Relaxed surfaces of Ca6HfO8 (Fm-3m)

Miller indices refer to the conventional cell with roughly a = 9.5 Å. A slab's termination, or an adsorbate's site, needn't be the most stable one. Unless it was free, the lattice is the bulk crystal's, which may come from another functional.

A (100) slab (18 Ca, 3 Hf and 24 O atoms), relaxed in r2SCAN with the first 15 atoms held:
45
Lattice="6.738 0 0 0 6.738 0 0 0 27.2147" pbc="T T F"
O 3.369 3.369 12.274
O 3.369 0 12.558
Ca 1.684 1.684 12.558
Ca 5.053 1.684 12.558
O 0 3.369 12.558
Ca 1.684 5.053 12.558
Ca 5.053 5.053 12.558
O 0 0 12.842
Hf 0 0 14.94
Ca 3.369 0 14.94
O 1.484 1.484 14.94
O 5.254 1.484 14.94
Ca 0 3.369 14.94
O 1.484 5.254 14.94
O 5.254 5.254 14.94
O 0 0 7.588
O 3.369 0 7.883
Ca 1.629 1.629 7.863
Ca 5.109 1.629 7.863
O 0 3.369 7.883
Ca 1.629 5.109 7.863
Ca 5.109 5.109 7.863
O 3.369 3.369 8.036
Ca 3.369 0 10.19
O 1.887 1.887 10.177
O 4.851 1.887 10.177
Ca 0 3.369 10.19
Hf 3.369 3.369 10.156
O 1.887 4.851 10.177
O 4.851 4.851 10.177
O 0 0 17.035
Ca 1.663 1.663 17.333
Ca 5.075 1.663 17.333
Ca 1.663 5.075 17.333
Ca 5.075 5.075 17.333
O 3.369 0 17.353
O 0 3.369 17.353
O 3.369 3.369 17.535
Hf 3.369 3.369 19.508
O 1.918 1.918 19.647
O 4.82 1.918 19.647
O 1.918 4.82 19.647
O 4.82 4.82 19.647
Ca 3.369 0 19.765
Ca 0 3.369 19.765

A (111) slab (24 Ca, 4 Hf and 32 O atoms), relaxed in r2SCAN:
60
Lattice="6.738 0 0 0 11.6705 0 0 0 26.0231" pbc="T T F"
Ca 0.165 1.966 7.779
Ca 5.031 5.112 7.784
Ca 4.931 10.606 7.822
O 6.548 0.108 8.772
O 5.327 3.115 8.766
O 3.515 5.759 9.013
O 1.492 2.889 9.103
O 6.629 5.662 9.079
O 4.922 8.958 9.116
O 3.462 11.495 9.095
O 1.797 8.902 9.209
Ca 1.713 6.814 9.963
Ca 3.329 3.878 10.214
Ca 1.719 0.894 10.286
Hf 0.033 3.941 10.264
Ca 5.015 6.883 10.335
Ca 0.03 9.732 10.303
Hf 3.288 9.688 10.253
Ca 5.041 0.936 10.38
O 6.705 2.194 11.439
O 1.493 4.734 11.403
O 5.262 4.682 11.45
O 3.384 8.032 11.48
O 1.891 10.624 11.511
O 4.851 10.624 11.524
O 3.36 1.945 11.649
O 6.732 7.793 11.645
Ca 1.669 2.884 13.01
Ca 5.038 2.951 13.013
Ca 0.029 5.88 12.966
Ca 1.707 8.679 12.994
Ca 5.076 8.827 13.029
Ca 3.398 11.626 13.058
O 6.729 3.89 14.374
O 3.363 9.713 14.378
O 1.482 6.881 14.499
O 5.26 6.881 14.512
O 0.015 9.474 14.543
O 4.862 1.101 14.62
O 1.893 1.154 14.573
O 3.336 3.641 14.584
Ca 1.672 4.899 15.644
Ca 5.088 4.941 15.737
Ca 3.399 7.774 15.72
Ca 1.646 10.623 15.688
Hf 3.402 1.894 15.759
Ca 6.698 1.957 15.809
Hf 6.657 7.817 15.77
Ca 5.082 10.692 16.06
O 5.166 8.604 16.814
O 3.26 0.173 16.944
O 4.861 2.947 16.92
O 0.093 6.01 16.928
O 1.553 8.548 16.907
O 0.146 0.076 17.01
O 1.958 2.72 17.258
O 3.179 5.727 17.251
Ca 1.662 0.724 18.239
Ca 3.534 3.869 18.244
Ca 1.562 6.9 18.201

A (210) slab (30 Ca, 5 Hf and 40 O atoms), relaxed in r2SCAN with the first 30 atoms held:
75
Lattice="9.5289 0 0 -4.7645 10.6537 0 0 0 24.9887" pbc="T T F"
O 4.764 4.008 10.833
Ca 2.382 4.261 10.96
Ca 7.147 4.261 10.96
O -2.382 9.588 10.96
Ca 0 9.588 10.96
O 2.382 9.588 10.96
Ca 4.764 9.588 10.96
O 0 4.515 11.086
O 4.764 1.192 11.771
Ca 2.382 1.065 12.025
Ca 7.147 1.065 12.025
O -2.099 6.392 12.025
Hf 0 6.392 12.025
O 2.099 6.392 12.025
O 0 0.939 12.279
O 0 8.269 12.964
Ca 0 3.196 13.09
O 2.382 3.196 13.09
Ca 4.764 3.196 13.09
O 7.147 3.196 13.09
Ca -2.382 8.523 13.09
Ca 2.382 8.523 13.09
O 4.764 8.777 13.217
O 0 5.454 13.902
Hf 0 0 14.156
O 2.099 0 14.156
O 7.43 0 14.156
Ca -2.382 5.327 14.156
Ca 2.382 5.327 14.156
O 4.764 5.2 14.409
O 0 3.566 7.596
O -2.792 8.651 7.766
O 2.792 8.651 7.766
Ca 2.19 3.323 7.858
Ca 7.339 3.323 7.858
O 4.764 3.21 8.035
Hf 4.764 8.732 7.958
Ca 0 5.359 8.833
O 4.764 10.435 8.827
Ca -2.279 10.588 8.828
Ca 2.279 10.588 8.828
O 2.395 5.272 8.927
Ca 4.764 5.261 8.94
O 7.134 5.272 8.927
O 4.764 0.203 9.042
O 4.764 7.595 9.558
O 2.655 2.101 9.777
Hf 4.764 2.119 9.786
O 6.874 2.101 9.777
Ca -2.326 7.429 9.753
Ca 2.326 7.429 9.753
O 0 7.349 10.114
O 0 1.854 15.151
O -2.401 7.412 15.328
O 2.401 7.412 15.328
Ca 0 7.483 15.338
Ca 2.371 2.168 15.371
Ca 7.158 2.168 15.371
Ca 4.764 7.507 15.363
O 4.764 2.398 15.569
O 4.764 9.704 16.061
O 2.71 4.289 16.202
O 6.818 4.289 16.202
Hf 4.764 4.386 16.182
Ca -2.26 9.642 16.175
Ca 2.26 9.642 16.175
O 0 9.576 16.375
O 2.348 0.913 17.261
Ca 4.764 0.881 17.299
O 7.181 0.913 17.261
Ca 0 0.959 17.279
Ca -2.143 6.086 17.316
Ca 2.143 6.086 17.316
O 4.764 6.074 17.28
O 0 6.372 17.31

A (311) slab (48 Ca, 8 Hf and 64 O atoms), relaxed in r2SCAN with the first 38 atoms held:
120
Lattice="11.6705 0 0 3.8902 12.9022 0 0 0 26.5123" pbc="T T F"
O 10.814 0.258 11.563
O 12.759 6.709 11.563
O 11.671 3.519 11.82
O 13.616 9.97 11.82
O 4.978 0.049 11.905
O 6.067 3.658 11.905
O 6.924 6.5 11.905
O 8.012 10.11 11.905
Ca 0.973 1.466 12.538
Ca 6.808 1.466 12.538
Ca 1.945 4.692 12.538
Hf 7.78 4.692 12.538
Ca 2.918 7.917 12.538
Ca 8.753 7.917 12.538
Ca 3.89 11.143 12.538
Hf 9.725 11.143 12.538
O 8.637 2.883 13.171
O 9.494 5.725 13.171
O 10.582 9.335 13.171
O 11.439 12.176 13.171
O 3.89 5.865 13.256
O 5.835 12.316 13.256
O 2.802 2.674 13.513
O 4.747 9.125 13.513
Ca 3.89 0.586 13.974
Ca 4.863 3.812 13.974
Ca 10.698 3.812 13.974
Ca 5.835 7.038 13.974
Ca 6.808 10.263 13.974
Ca 12.643 10.263 13.974
O 6.924 4.95 14.436
O 8.869 11.401 14.436
O 5.835 1.759 14.693
O 7.78 8.211 14.693
O 11.902 1.899 14.778
O 12.759 4.741 14.778
O 13.847 8.35 14.778
O 14.704 11.192 14.778
O 2.211 2.855 7.752
O 3.117 6.237 7.899
O 4.979 12.436 7.897
Ca 2.934 0.932 8.201
Ca 3.883 4.047 8.205
Ca 8.989 0.756 8.336
Ca 11 7.294 8.317
Ca 4.997 7.208 8.412
Ca 6.006 10.588 8.409
O 5.135 1.972 8.674
O 6.94 8.466 8.664
O 10.713 1.737 9.072
O 5.884 5.3 9.086
O 11.867 5.531 9.073
O 12.706 8.296 9.107
O 7.802 11.688 9.084
O 13.775 11.871 9.108
Ca 12.549 3.25 9.356
Hf 2.038 6.434 9.566
Hf 3.962 12.871 9.562
Ca 5.708 0.071 9.713
Ca 6.678 3.234 9.709
Ca 7.712 6.484 9.748
Ca 8.661 9.692 9.75
Ca 14.426 9.73 9.686
O 7.8 1.156 10.246
O 9.74 7.632 10.215
O 1.695 0.992 10.319
O 2.815 4.687 10.323
O 3.683 7.583 10.303
O 4.71 11 10.3
O 8.623 4.456 10.613
O 10.556 10.874 10.622
Ca 9.775 2.332 11.121
Ca 4.818 5.538 11.13
Ca 10.759 5.545 11.118
Ca 11.68 8.761 11.148
Ca 6.78 12.078 11.128
Ca 12.66 12.056 11.15
Ca 2.833 6.13 15.344
Ca 4.812 12.678 15.346
Hf 1.946 2.932 15.379
Ca 7.758 2.933 15.433
Ca 8.758 6.106 15.424
Hf 3.864 9.391 15.351
Ca 9.752 9.426 15.429
Ca 10.672 12.626 15.437
O 2.741 1.113 16.046
O 3.615 4.013 16.045
O 9.722 4.114 16.113
O 4.743 7.59 16.095
O 5.59 10.401 16.099
O 11.691 10.54 16.109
O 8.7 0.886 16.362
O 10.604 7.37 16.364
Ca 6.948 8.463 16.77
Ca 10.671 2.082 16.954
Ca 11.624 5.267 16.974
Ca 12.58 8.53 16.993
Ca 13.558 11.743 16.969
Ca 4.91 2.035 17.103
O 1.058 3.207 17.32
O 3.155 9.597 17.439
O 2.112 6.449 17.52
O 4.048 12.807 17.514
O 6.104 0.16 17.567
O 6.942 2.934 17.567
O 7.947 6.661 17.582
O 8.777 9.417 17.579
Ca 3.788 7.574 18.055
Ca 4.796 10.944 18.062
Hf 7.887 1.143 18.177
Ca 1.917 1.313 18.199
Ca 2.83 4.298 18.193
Hf 9.784 7.602 18.171
Ca 8.604 4.411 18.332
Ca 10.546 10.926 18.345
O 10.359 5.8 18.745
O 9.383 2.332 18.752
O 3.559 2.446 18.848
O 11.258 8.802 18.752
O 12.358 12.214 18.757
